Relaxed structures: P-3m1 Ge2Sb2Te5(0001) on Pca21 HfO2(100)

5 cells of Ge2Sb2Te5(0001) on 3 of HfO2(100), with [1-100] along [011]; the film is strained by +0.5% and −3.3% in the plane and +1.6% along its normal. The learned potential PET-MAD placed the film on the substrate, for up to three pairs of terminations. DFT then relaxed up to 6 Å on each side of the interface, with the rest of the substrate held and the rest of the film rigid, and the same atoms of each slab alone.

The interface (20 Ge, 42 Hf, 84 O, 20 Sb and 50 Te atoms), relaxed in r2SCAN+rVV10:
216
Lattice="5.0147 5.0371 0 -10.0294 5.0371 0 0 0 67.2" pbc="T T F"
O -5 3.817 7.367
O 0.015 3.817 7.367
O -5 8.854 7.367
O -7.566 6.164 7.553
O -2.552 6.164 7.553
O 2.463 6.164 7.553
Hf -3.812 2.534 8.302
Hf 1.203 2.534 8.302
Hf -3.812 7.571 8.302
Hf -6.237 4.989 8.483
Hf -1.223 4.989 8.483
Hf 3.792 4.989 8.483
O -2.295 3.434 9.17
O 2.72 3.434 9.17
O -2.295 8.472 9.17
O 0.083 1.286 9.418
O -4.932 6.323 9.418
O 0.083 6.323 9.418
O -4.905 3.794 9.957
O 0.11 3.794 9.957
O -4.905 8.831 9.957
O -7.291 5.881 10.296
O -2.277 5.881 10.296
O 2.738 5.881 10.296
Hf -1.196 2.518 10.892
Hf -6.211 7.554 10.892
Hf -1.196 7.554 10.892
Hf -8.851 5.009 11.217
Hf -3.836 5.009 11.217
Hf 1.179 5.009 11.217
O -2.835 3.27 11.789
O 2.18 3.27 11.789
O -2.835 8.307 11.789
O -0.183 1.26 12.209
O -5.198 6.297 12.209
O -0.183 6.297 12.209
O -5.206 3.772 12.516
O -0.191 3.772 12.516
O -5.206 8.809 12.516
O -7.884 5.731 13.004
O -2.869 5.731 13.004
O 2.146 5.731 13.004
Hf -3.849 2.522 13.522
Hf 1.165 2.522 13.522
Hf -3.849 7.559 13.522
Hf -6.18 5.04 13.863
Hf -1.165 5.04 13.863
Hf 3.849 5.04 13.863
O -2.146 3.213 14.381
O 2.869 3.213 14.381
O -2.146 8.25 14.381
O 0.203 1.261 14.918
O -4.812 6.298 14.918
O 0.203 6.298 14.918
O -4.812 3.779 15.078
O 0.203 3.779 15.078
O -4.812 8.816 15.078
O -7.16 5.731 15.615
O -2.146 5.731 15.615
O 2.869 5.731 15.615
Hf -1.165 2.522 16.133
Hf -6.18 7.559 16.133
Hf -1.165 7.559 16.133
Hf -8.864 5.04 16.474
Hf -3.849 5.04 16.474
Hf 1.165 5.04 16.474
O -2.869 3.213 16.992
O 2.146 3.213 16.992
O -2.869 8.25 16.992
O -0.203 1.261 17.53
O -5.218 6.298 17.53
O -0.203 6.298 17.53
O -5.218 3.779 17.689
O -0.203 3.779 17.689
O -5.218 8.816 17.689
O -7.884 5.731 18.226
O -2.869 5.731 18.226
O 2.146 5.731 18.226
Hf -3.849 2.522 18.744
Hf 1.165 2.522 18.744
Hf -3.849 7.559 18.744
Hf -6.18 5.04 19.085
Hf -1.165 5.04 19.085
Hf 3.849 5.04 19.085
O -2.146 3.213 19.604
O 2.869 3.213 19.604
O -2.146 8.25 19.604
O 0.199 1.252 20.094
O -4.817 6.291 20.093
O 0.2 6.29 20.096
O -4.831 3.783 20.392
O 0.178 3.781 20.4
O -4.833 8.819 20.396
O -7.182 5.775 20.825
O -2.169 5.782 20.823
O 2.845 5.774 20.823
Hf -1.186 2.492 21.385
Hf -6.197 7.534 21.386
Hf -1.18 7.538 21.388
Hf -8.834 5.043 21.714
Hf -3.817 5.047 21.709
Hf 1.189 5.045 21.716
O -2.77 3.339 22.276
O 2.238 3.33 22.284
O -2.774 8.368 22.289
O -5.122 6.322 22.647
O -0.107 1.288 22.651
O -0.12 6.315 22.652
O -5.118 3.817 23.168
O -0.093 3.83 23.208
O -5.121 8.861 23.181
O -7.728 5.938 23.436
O 2.3 5.947 23.421
O -2.718 5.936 23.451
Hf -3.782 2.49 24.087
Hf 1.236 2.485 24.093
Hf -3.807 7.509 24.092
Hf -6.218 5.047 24.319
Hf -1.19 5.084 24.345
Hf 3.817 5.087 24.317
O -2.452 3.625 25.015
O 2.565 3.646 25.022
O -2.477 8.664 25.024
O 0.003 1.337 25.229
O -5.04 6.356 25.225
O 0.017 6.401 25.231
Te -5.253 4.06 27.745
Te 1.804 2.007 27.811
Te -1.257 5.051 27.797
Te 2.768 6.061 27.758
Te -4.289 8.139 27.798
Sb 0.088 0.36 29.503
Sb -2.925 3.373 29.488
Sb 1.117 4.384 29.513
Sb -5.928 6.403 29.496
Sb -1.922 7.433 29.495
Te 0.364 6.672 31.546
Te -0.643 2.665 31.565
Te 3.375 3.651 31.554
Te -7.651 4.66 31.552
Te -3.618 5.662 31.558
Ge 1.677 1.944 33.238
Ge -5.343 3.959 33.238
Ge -1.331 4.967 33.238
Ge 2.68 5.974 33.238
Ge -4.34 7.989 33.238
Te 0.011 0.26 34.981
Te -2.997 3.282 34.981
Te 1.014 4.29 34.981
Te -6.006 6.305 34.981
Te -1.994 7.312 34.981
Ge -0.669 2.61 36.726
Ge 3.342 3.617 36.726
Ge -7.69 4.625 36.726
Ge -3.678 5.632 36.726
Ge 0.334 6.64 36.726
Te 1.67 1.925 38.408
Te -5.351 3.94 38.408
Te -1.339 4.947 38.408
Te 2.672 5.955 38.408
Te -4.348 7.97 38.408
Sb -0.01 0.241 40.468
Sb -3.019 3.263 40.468
Sb 0.993 4.27 40.468
Sb -6.027 6.285 40.468
Sb -2.016 7.293 40.468
Te -0.687 2.573 42.194
Te 3.324 3.581 42.194
Te -7.708 4.588 42.194
Te -3.696 5.596 42.194
Te 0.316 6.603 42.194
Te 1.711 1.975 45.368
Te -5.309 3.99 45.368
Te -1.298 4.997 45.368
Te 2.714 6.005 45.368
Te -4.306 8.02 45.368
Sb 0.021 0.282 47.099
Sb -2.988 3.305 47.099
Sb 1.024 4.312 47.099
Sb -5.997 6.327 47.099
Sb -1.985 7.335 47.099
Te -0.647 2.625 49.161
Te 3.365 3.633 49.161
Te -7.667 4.64 49.161
Te -3.655 5.647 49.161
Te 0.356 6.655 49.161
Ge 1.677 1.944 50.845
Ge -5.343 3.959 50.845
Ge -1.331 4.967 50.845
Ge 2.68 5.974 50.845
Ge -4.34 7.989 50.845
Te 0.011 0.26 52.589
Te -2.997 3.282 52.589
Te 1.014 4.29 52.589
Te -6.006 6.305 52.589
Te -1.994 7.312 52.589
Ge -0.669 2.61 54.334
Ge 3.342 3.617 54.334
Ge -7.69 4.625 54.334
Ge -3.678 5.632 54.334
Ge 0.334 6.64 54.334
Te 1.651 1.904 56.009
Te -5.369 3.919 56.009
Te -1.357 4.926 56.009
Te 2.654 5.933 56.009
Te -4.366 7.948 56.009
Sb -0.042 0.196 58.053
Sb -3.05 3.218 58.053
Sb 0.961 4.225 58.053
Sb -6.059 6.24 58.053
Sb -2.047 7.247 58.053
Te -0.73 2.514 59.782
Te 3.282 3.521 59.782
Te -7.75 4.529 59.782
Te -3.738 5.536 59.782
Te 0.273 6.544 59.782

The strained slab of P-3m1 Ge2Sb2Te5(0001) alone (20 Ge, 20 Sb and 50 Te atoms), relaxed in r2SCAN+rVV10:
90
Lattice="5.0147 5.0371 0 -10.0294 5.0371 0 0 0 46.08" pbc="T T F"
Te 1.781 2.058 7.038
Te -5.24 4.075 7.041
Te -1.228 5.081 7.04
Te 2.784 6.087 7.04
Te -4.236 8.104 7.041
Sb 0.087 0.355 8.771
Sb -2.922 3.376 8.771
Sb 1.089 4.383 8.771
Sb -5.932 6.4 8.772
Sb -1.918 7.407 8.772
Te -0.603 2.676 10.818
Te 3.411 3.684 10.818
Te -7.623 4.69 10.82
Te -3.612 5.699 10.818
Te 0.401 6.705 10.82
Ge 1.701 1.967 12.498
Ge -5.319 3.982 12.498
Ge -1.308 4.989 12.498
Ge 2.704 5.996 12.498
Ge -4.316 8.011 12.498
Te 0.035 0.282 14.241
Te -2.974 3.304 14.241
Te 1.038 4.312 14.241
Te -5.982 6.327 14.241
Te -1.971 7.334 14.241
Ge -0.645 2.632 15.986
Ge 3.366 3.639 15.986
Ge -7.666 4.647 15.986
Ge -3.654 5.654 15.986
Ge 0.358 6.662 15.986
Te 1.693 1.947 17.668
Te -5.327 3.962 17.668
Te -1.315 4.97 17.668
Te 2.696 5.977 17.668
Te -4.324 7.992 17.668
Sb 0.014 0.263 19.728
Sb -2.995 3.285 19.728
Sb 1.017 4.293 19.728
Sb -6.004 6.307 19.728
Sb -1.992 7.315 19.728
Te -0.663 2.595 21.454
Te 3.348 3.603 21.454
Te -7.684 4.61 21.454
Te -3.672 5.618 21.454
Te 0.339 6.625 21.454
Te 1.735 1.997 24.628
Te -5.286 4.012 24.628
Te -1.274 5.019 24.628
Te 2.738 6.027 24.628
Te -4.283 8.042 24.628
Sb 0.045 0.305 26.359
Sb -2.964 3.327 26.359
Sb 1.048 4.334 26.359
Sb -5.973 6.349 26.359
Sb -1.961 7.357 26.359
Te -0.623 2.647 28.421
Te 3.389 3.655 28.421
Te -7.643 4.662 28.421
Te -3.632 5.67 28.421
Te 0.38 6.677 28.421
Ge 1.701 1.967 30.105
Ge -5.319 3.982 30.105
Ge -1.308 4.989 30.105
Ge 2.704 5.996 30.105
Ge -4.316 8.011 30.105
Te 0.035 0.282 31.849
Te -2.974 3.304 31.849
Te 1.038 4.312 31.849
Te -5.982 6.327 31.849
Te -1.971 7.334 31.849
Ge -0.645 2.632 33.594
Ge 3.366 3.639 33.594
Ge -7.666 4.647 33.594
Ge -3.654 5.654 33.594
Ge 0.358 6.662 33.594
Te 1.675 1.926 35.269
Te -5.345 3.941 35.269
Te -1.333 4.948 35.269
Te 2.678 5.955 35.269
Te -4.342 7.97 35.269
Sb -0.018 0.218 37.313
Sb -3.026 3.24 37.313
Sb 0.985 4.247 37.313
Sb -6.035 6.262 37.313
Sb -2.024 7.269 37.313
Te -0.706 2.536 39.042
Te 3.306 3.543 39.042
Te -7.726 4.551 39.042
Te -3.714 5.558 39.042
Te 0.297 6.566 39.042
